Relaxed surfaces of TiO2 (C2/m)

Miller indices refer to the conventional cell with roughly a = 12.2 Å, b = 3.8 Å, c = 13.2 Å, beta = 108.8°. A slab's termination, or an adsorbate's site, needn't be the most stable one. Unless it was free, the lattice is the bulk crystal's, which may come from another functional.

A (001) slab (16 O and 8 Ti atoms), relaxed in PBEsol:
24
Lattice="3.7476 0 0 -1.8738 6.0827 0 0 0 25.3031" pbc="T T F"
O 0 0.968 7.233
O 0 4.79 7.393
O 1.874 3.183 7.458
Ti 1.874 5.264 7.747
Ti 0 2.727 7.753
O 1.874 5.385 9.516
O 0 2.599 9.556
Ti 0 2.798 11.324
Ti 1.874 5.26 11.338
O 0 4.79 11.396
O 1.874 3.159 11.707
O 0 0.964 11.833
O 1.874 5.119 13.47
O 0 2.924 13.596
O 1.874 1.292 13.907
Ti 0 0.823 13.965
Ti 1.874 3.285 13.979
O 1.874 3.484 15.747
O 0 0.698 15.787
Ti 1.874 3.355 17.55
Ti 0 0.819 17.556
O 0 2.899 17.845
O 1.874 1.293 17.91
O 1.874 5.115 18.07

A (100) slab (32 O and 16 Ti atoms), relaxed in PBEsol:
48
Lattice="3.7476 0 0 0 13.144 0 0 0 27.8413" pbc="T T F"
O 0 12.758 7.3
Ti 1.874 13.004 7.789
O 1.874 1.624 8.085
O 0 3.69 8.807
Ti 1.874 3.176 9.059
O 1.874 5.23 9.332
O 1.874 12.065 9.342
Ti 0 5.442 9.812
O 0 7.302 10.087
O 1.874 9.414 10.592
O 1.874 2.602 10.719
Ti 0 8.873 10.926
Ti 1.874 11.455 11.045
O 0 4.764 11.436
O 0 10.985 11.361
O 1.874 0.029 11.787
Ti 1.874 1.708 12.316
O 0 8.619 12.726
O 0 2.002 12.751
O 1.874 10.746 13.068
Ti 0 4.268 13.18
O 1.874 3.836 13.407
Ti 0 10.751 13.474
O 0 5.928 13.839
O 0 12.475 14.002
O 1.874 1.422 14.434
Ti 0 7.652 14.367
Ti 0 0.991 14.662
O 1.874 7.656 14.773
O 0 3.256 15.09
O 0 9.783 15.115
Ti 1.874 3.551 15.525
O 1.874 5.23 16.054
O 0 0.494 16.405
O 0 7.417 16.48
Ti 1.874 6.948 16.796
Ti 0 9.529 16.915
O 1.874 2.656 17.122
O 1.874 8.988 17.249
O 0 11.1 17.755
Ti 0 12.96 18.029
O 1.874 0.029 18.509
O 1.874 6.337 18.499
Ti 1.874 2.082 18.782
O 0 1.568 19.034
O 1.874 3.635 19.756
Ti 1.874 5.398 20.052
O 0 5.645 20.541

A (11-1) slab (48 O and 24 Ti atoms), relaxed in PBEsol:
72
Lattice="6.3648 0 0 -1.1902 12.6505 0 0 0 25.3934" pbc="T T F"
O 1.834 7.045 7.367
O 0.936 0.751 7.99
O 5.182 6.826 8.027
Ti 3.418 7.423 8.231
O 3.516 9.2 8.176
O 1.479 11.28 8.31
Ti 2.586 0.678 8.721
Ti 0.535 6.832 8.676
O 4.535 0.21 8.797
O 0.882 4.836 8.785
O 2.801 2.531 8.855
Ti 3.27 10.842 8.948
O 0.451 8.682 9.268
O 5.139 11.14 9.331
Ti 2.625 4.198 9.446
Ti 6.228 0.621 9.485
O 4.439 4.561 9.62
O 2.603 6.653 9.7
Ti 0.465 10.387 9.669
O -0.203 2.407 9.913
Ti -0.282 4.181 10.214
O 1.842 0.278 10.296
O 2.428 10.419 10.451
O 0.198 6.315 10.778
O 1.884 4.208 11.084
O 5.987 0.152 11.457
Ti 2.137 6.588 11.596
O 0.225 10.539 11.656
O 3.873 6.154 11.963
O 2.167 8.293 12.003
Ti 1.466 0.186 12.218
O 5.853 4.172 12.208
Ti 5.568 6.305 12.42
Ti 2.132 10.094 12.384
O 1.537 1.89 12.638
O 2.044 12.198 12.558
O 5.589 8.125 12.756
O 3.891 10.467 12.835
Ti 1.558 3.71 12.973
Ti 3.804 12.571 13.009
O 1.273 5.842 13.185
Ti -0.705 9.829 13.176
O 4.959 1.722 13.39
O 3.253 3.861 13.431
O -0.654 12.126 13.737
Ti 4.989 3.427 13.797
O 1.139 9.863 13.936
O 5.242 5.807 14.309
O 0.564 3.7 14.615
O 3.508 12.247 14.942
O 5.284 9.737 15.098
Ti 1.044 5.834 15.179
O 0.965 7.608 15.48
O 4.523 3.362 15.694
Ti -0.894 12.278 15.724
O 2.688 5.454 15.774
Ti 4.501 5.817 15.947
Ti 0.898 9.394 15.908
O 0.31 1.333 16.126
O 0.797 11.526 16.062
Ti 2.666 11.824 16.445
O 4.325 7.484 16.539
O -0.121 5.179 16.608
O 2.591 9.805 16.597
Ti 0.226 3.183 16.717
Ti 4.54 9.337 16.673
O 4.457 11.386 17.084
O 3.61 0.815 17.217
Ti 3.708 2.592 17.162
O 1.944 3.189 17.366
O -0.175 9.263 17.403
O 5.292 2.97 18.027

A (110) slab (48 O and 24 Ti atoms), relaxed in PBEsol:
72
Lattice="6.3648 0 0 -2.2935 12.4976 0 0 0 25.7542" pbc="T T F"
O 1.331 5.258 7.433
O 1.001 1.426 7.764
O 4.67 5.533 8.055
Ti 2.92 4.933 8.313
O 3.09 3.192 8.442
Ti 2.623 1.389 8.533
O 4.59 0.969 8.682
Ti -0.002 5.358 8.726
O 0.377 11.873 8.684
O 0.306 7.464 8.977
O -0.133 3.533 9.134
O 2.173 9.742 9.144
Ti -0.132 1.729 9.223
Ti 2.176 11.572 9.428
Ti 2.026 8.027 9.67
O 4.023 11.963 9.688
O 2.039 5.678 9.778
O 3.865 7.688 9.81
O 1.794 1.4 10.14
Ti -0.656 11.502 10.252
Ti -0.854 7.883 10.444
O -0.693 9.74 10.39
O -0.398 5.851 10.843
O 1.346 11.699 10.992
O 5.978 1.768 11.25
O 1.359 7.852 11.331
Ti 1.651 5.567 11.675
O 1.611 3.753 11.833
Ti 1.469 1.988 11.972
O 3.346 5.881 12.092
O -0.881 12.159 12.132
O 3.235 1.509 12.483
Ti 5.086 5.606 12.534
O -1.027 7.884 12.471
O 5.039 3.84 12.673
Ti 4.989 2.017 12.812
Ti 1.034 11.918 12.942
O 0.983 10.095 13.081
Ti 0.937 8.329 13.221
O 0.685 6.052 13.283
O 2.788 12.426 13.271
O 0.539 1.776 13.622
O 2.677 8.055 13.662
Ti -1.811 11.947 13.782
O 4.412 10.182 13.921
Ti 4.371 8.369 14.08
O 4.664 6.083 14.423
O 0.045 12.167 14.505
O 4.676 2.236 14.763
O 0.056 8.085 14.911
Ti 0.512 6.053 15.31
O 0.351 4.196 15.364
Ti 0.314 2.433 15.502
O 0.158 0.037 15.614
O 2.158 6.247 15.944
O 3.984 8.257 15.976
O 2 1.972 16.067
Ti 3.997 5.908 16.085
Ti 3.847 2.363 16.326
Ti -0.21 12.207 16.531
O 3.85 4.194 16.61
O -0.209 10.402 16.62
O -0.648 6.471 16.778
Ti -0.34 8.577 17.029
O 3.726 0.469 17.072
O 5.646 2.062 17.07
Ti 5.693 0.049 17.221
O 2.933 10.744 17.313
Ti 3.103 9.002 17.441
O 1.353 8.403 17.7
O 0.95 0.012 17.99
O 4.692 8.677 18.321

A (40-1) slab (64 O and 32 Ti atoms), relaxed in PBEsol:
96
Lattice="3.7476 0 0 1.8738 24.9882 0 0 0 29.1166" pbc="T T F"
O 3.748 0.568 7.291
O 1.874 2.717 7.522
Ti 1.874 0.941 7.695
O 3.748 4.867 7.796
O 1.874 6.484 7.954
Ti 1.874 4.442 8.144
O 1.874 10.767 8.207
O 3.748 8.65 8.346
Ti 3.748 6.792 8.405
Ti 3.748 10.393 8.61
O 1.874 0.481 9.449
O 1.874 4.289 9.898
O 3.748 6.51 10.136
O 3.748 10.881 10.406
O 1.874 13.008 10.466
O 3.748 14.978 10.817
Ti 3.748 13.136 10.874
O 1.874 17.192 10.863
O 3.748 18.83 11.006
Ti 1.874 0.304 11.245
Ti 3.748 16.729 11.224
O 1.874 21.025 11.286
O 3.748 23.199 11.278
Ti 1.874 19.136 11.431
O 1.874 2.141 11.591
Ti 1.874 3.9 11.673
Ti 1.874 22.746 11.721
O 1.874 24.91 11.656
Ti 3.748 6.682 11.938
O 3.748 8.457 12.035
O 3.748 4.256 12.068
O 1.874 6.273 12.239
Ti 3.748 10.29 12.18
O 1.874 10.316 12.649
O 3.748 12.437 12.591
O 3.748 16.669 13.003
O 1.874 18.881 13.173
O 1.874 0.094 13.374
O 1.874 22.959 13.535
Ti 3.748 0.182 13.758
O 1.874 4.18 13.841
O 3.748 1.99 13.898
O 3.748 6.106 13.988
Ti 3.748 3.744 14.127
O 3.748 10.409 14.301
Ti 1.874 6.372 14.373
O 1.874 8.188 14.525
Ti 3.748 12.645 14.483
Ti 1.874 9.97 14.634
O 3.748 14.427 14.591
Ti 3.748 16.243 14.744
O 1.874 12.206 14.816
Ti 1.874 18.87 14.99
O 1.874 16.509 15.129
O 1.874 20.625 15.219
O 3.748 18.435 15.275
Ti 1.874 22.433 15.358
O 1.874 24.644 15.582
O 3.748 22.521 15.742
O 3.748 3.734 15.943
O 1.874 5.946 16.114
O 1.874 10.177 16.526
O 3.748 12.299 16.468
Ti 1.874 12.325 16.937
O 3.748 16.342 16.877
O 1.874 18.359 17.048
O 1.874 14.157 17.082
Ti 1.874 15.933 17.179
Ti 3.748 18.715 17.443
Ti 1.874 24.857 17.396
O 3.748 20.474 17.525
O 1.874 22.693 17.461
Ti 3.748 3.478 17.686
O 3.748 1.59 17.83
O 3.748 24.404 17.839
Ti 1.874 5.886 17.892
Ti 3.748 22.311 17.872
O 1.874 3.785 18.11
Ti 1.874 9.479 18.242
O 3.748 5.422 18.253
O 1.874 7.637 18.299
O 3.748 9.607 18.651
O 1.874 11.734 18.71
O 1.874 16.105 18.981
O 3.748 18.326 19.219
O 3.748 22.134 19.668
Ti 1.874 12.222 20.507
Ti 1.874 15.823 20.711
O 1.874 13.965 20.77
O 3.748 11.848 20.91
Ti 3.748 18.173 20.973
O 3.748 16.131 21.163
O 1.874 17.748 21.321
Ti 3.748 21.674 21.421
O 3.748 19.898 21.594
O 1.874 22.047 21.825

A (51-2) slab (96 O and 48 Ti atoms), relaxed in PBEsol:
144
Lattice="11.1704 0 0 -2.5641 12.4449 0 0 0 26.7693" pbc="T T F"
O 8.106 9.282 6.998
O 10.796 0.355 7.301
O 9.266 6.12 7.301
O 3.036 12.146 7.509
O 3.644 7.352 7.634
O 6.396 3.081 7.688
Ti 8.11 7.548 7.651
O 0.957 6.021 7.789
Ti 7.923 11.019 7.756
O 6.409 6.695 7.892
O 1.797 9.329 8.015
O -0.52 3.406 8.097
O 6.204 11.189 8.204
Ti 6.127 1.327 8.287
Ti -0.618 5.214 8.274
Ti 6.252 4.783 8.406
Ti 1.973 7.473 8.361
Ti -0.04 1.651 8.552
Ti 2.043 11.01 8.588
O 1.733 1.628 8.736
Ti 4.844 7.395 9.031
O 4.622 1.521 9.108
O 4.636 5.131 9.11
O -2.228 11.042 9.214
O 8.654 7.847 9.261
O 5.011 9.161 9.29
O 7.43 0.778 9.516
Ti 5.089 10.972 9.617
O 7.39 4.844 9.716
O 0.629 11.482 9.733
O 0.574 7.609 9.754
O 3.067 7.037 9.977
O 3.192 11.026 10.006
Ti 3.033 1.471 10.081
O 9.995 5.46 10.075
O 10.329 1.219 10.218
Ti -1.15 7.588 10.488
O 3.09 3.161 10.594
Ti 3.355 4.951 10.566
Ti -1.103 11.087 10.651
O 5.839 7.182 10.761
O -1.049 9.316 10.896
Ti 8.506 1.203 11.026
O 1.657 0.636 11.089
O 1.607 5.344 11.123
O 6.007 11.426 11.095
O 8.583 3.029 11.156
Ti 8.499 4.808 11.211
Ti 1.703 7.483 11.386
O 1.875 9.254 11.465
O 4.342 0.66 11.551
Ti 1.797 11.076 11.637
O 8.634 7.095 11.788
O 4.352 5.186 11.96
O 8.728 11.363 12.024
Ti 0.23 1.201 12.101
O 0.329 2.973 12.124
O -0.016 6.99 12.153
Ti 6.73 7.291 12.228
O 7.178 1.073 12.373
Ti 0.364 4.799 12.423
O 7.055 5.216 12.406
O 0.119 11.07 12.395
O 6.9 9.151 12.477
O 9.6 0.769 12.715
Ti 7.003 10.881 12.696
O 2.768 7.181 12.885
Ti 5.321 1.055 13.019
O 5.386 2.901 13.045
O 9.665 4.965 12.962
O 2.96 11.368 13.025
Ti 5.479 4.63 13.299
Ti -1.419 7.398 13.47
O 1.1 0.66 13.744
O -1.326 9.127 13.725
O 5.566 7.063 13.807
Ti -1.261 10.973 13.751
O 1.292 4.848 13.884
Ti 8.228 1.148 14.073
O 5.63 11.259 14.054
O 8.331 2.877 14.293
Ti 3.697 7.229 14.347
O 3.941 0.958 14.374
O 8.176 6.812 14.363
O 8.053 10.955 14.396
Ti 8.501 4.737 14.542
O 4.076 5.038 14.617
O 3.732 9.055 14.645
O 6.503 0.665 14.746
Ti 3.831 10.827 14.668
O -0.291 6.842 14.809
O 6.597 4.933 14.982
Ti 2.263 0.952 15.132
O -0.281 11.368 15.219
O 2.185 2.775 15.305
Ti 2.358 4.545 15.384
O 2.453 6.685 15.647
Ti 6.732 7.22 15.558
O 6.648 8.999 15.613
O 9.223 0.602 15.674
Ti 6.724 10.826 15.743
O 2.403 11.392 15.68
O 5.109 2.712 15.873
O 9.391 4.846 16.008
Ti 5.163 0.942 16.118
Ti 0.705 7.078 16.204
O 0.971 8.867 16.175
Ti 5.21 4.44 16.282
O 4.902 10.809 16.551
O 5.235 6.568 16.694
Ti 1.028 10.557 16.688
O 0.868 1.002 16.763
O 0.993 4.992 16.792
O 3.431 0.546 17.037
O 3.486 4.419 17.016
O 7.841 7.184 17.053
Ti 10.142 1.056 17.153
O 7.801 11.25 17.253
O 10.22 2.867 17.479
O 6.577 4.181 17.508
O 6.289 0.986 17.555
Ti -0.783 4.633 17.739
O -0.575 6.897 17.659
O -0.562 10.507 17.661
O 2.328 10.4 18.033
Ti 2.017 1.018 18.181
Ti 4.1 10.377 18.217
Ti 2.088 4.555 18.408
Ti 8.979 7.245 18.364
Ti 4.678 6.814 18.495
Ti -2.066 10.701 18.482
O 9.026 0.839 18.565
O 4.58 8.622 18.672
O 2.264 2.699 18.754
O 8.821 5.334 18.877
Ti 7.308 1.009 19.014
O 3.103 6.007 18.98
Ti 7.121 4.48 19.118
O 0.417 4.676 19.135
O 8.835 8.947 19.081
O -1.54 12.327 19.26
O 5.965 5.908 19.468
O 4.435 11.673 19.468
O 7.125 2.746 19.772

A (20-1) slab (64 O and 32 Ti atoms), relaxed in PBEsol:
96
Lattice="7.4952 0 0 1.8738 12.5674 0 0 0 26.689" pbc="T T F"
O 3.597 10.958 7.281
O 7.344 10.958 7.281
Ti 1.87 10.678 7.787
Ti 5.618 10.678 7.787
O 1.822 8.929 7.954
O 5.57 8.929 7.954
O 3.716 6.747 8.093
O 7.464 6.747 8.093
O 1.842 5.128 8.331
O 5.59 5.128 8.331
Ti 1.845 7.135 8.464
Ti 5.592 7.135 8.464
O 3.715 2.995 8.732
O 7.463 2.995 8.732
Ti 3.716 4.775 8.774
Ti 7.463 4.775 8.774
O 1.831 1.035 8.928
O 5.579 1.035 8.928
Ti 3.87 1.246 9.314
Ti 7.618 1.246 9.314
O 1.83 11.609 9.415
O 5.578 11.609 9.415
O 1.861 7.294 10.216
O 5.608 7.294 10.216
O 3.732 5.133 10.53
O 7.48 5.133 10.53
O 3.788 1.058 11.167
O 7.536 1.058 11.167
Ti 1.85 11.471 11.288
Ti 5.598 11.471 11.288
O 1.875 9.649 11.57
O 5.623 9.649 11.57
O 3.742 11.593 11.723
O 7.489 11.593 11.723
Ti 1.874 7.917 11.915
Ti 5.621 7.917 11.915
Ti 3.747 5.274 12.3
Ti 7.494 5.274 12.3
O 3.747 7.506 12.283
O 7.494 7.506 12.283
O 3.751 3.48 12.67
O 7.499 3.48 12.67
O 1.873 5.581 12.667
O 5.621 5.581 12.667
Ti 3.754 1.725 12.949
Ti 7.502 1.725 12.949
O 1.867 12.075 13.312
O 5.614 12.075 13.312
O 1.881 1.375 13.377
O 5.629 1.375 13.377
Ti 3.741 11.725 13.74
Ti 7.488 11.725 13.74
O 1.874 7.869 14.022
O 5.622 7.869 14.022
O 3.744 9.97 14.019
O 7.492 9.97 14.019
O 3.749 5.944 14.406
O 7.496 5.944 14.406
Ti 3.749 8.176 14.389
Ti 7.496 8.176 14.389
Ti 1.874 5.532 14.774
Ti 5.622 5.532 14.774
O 3.754 1.857 14.966
O 7.501 1.857 14.966
O 1.872 3.801 15.119
O 5.62 3.801 15.119
Ti 1.898 1.979 15.401
Ti 5.645 1.979 15.401
O 3.707 12.392 15.522
O 7.454 12.392 15.522
O 3.763 8.316 16.159
O 7.51 8.316 16.159
O 1.887 6.155 16.473
O 5.635 6.155 16.473
O 1.917 1.841 17.274
O 5.665 1.841 17.274
Ti 3.625 12.203 17.375
Ti 7.372 12.203 17.375
O 1.917 12.414 17.761
O 5.664 12.414 17.761
Ti 3.78 8.674 17.915
Ti 7.527 8.674 17.915
O 3.78 10.454 17.957
O 7.528 10.454 17.957
Ti 1.903 6.315 18.225
Ti 5.651 6.315 18.225
O 1.905 8.322 18.358
O 5.653 8.322 18.358
O 3.779 6.702 18.596
O 7.527 6.702 18.596
O 1.925 4.52 18.735
O 5.673 4.52 18.735
Ti 1.877 2.772 18.902
Ti 5.625 2.772 18.902
O 3.898 2.492 19.408
O 7.646 2.492 19.408
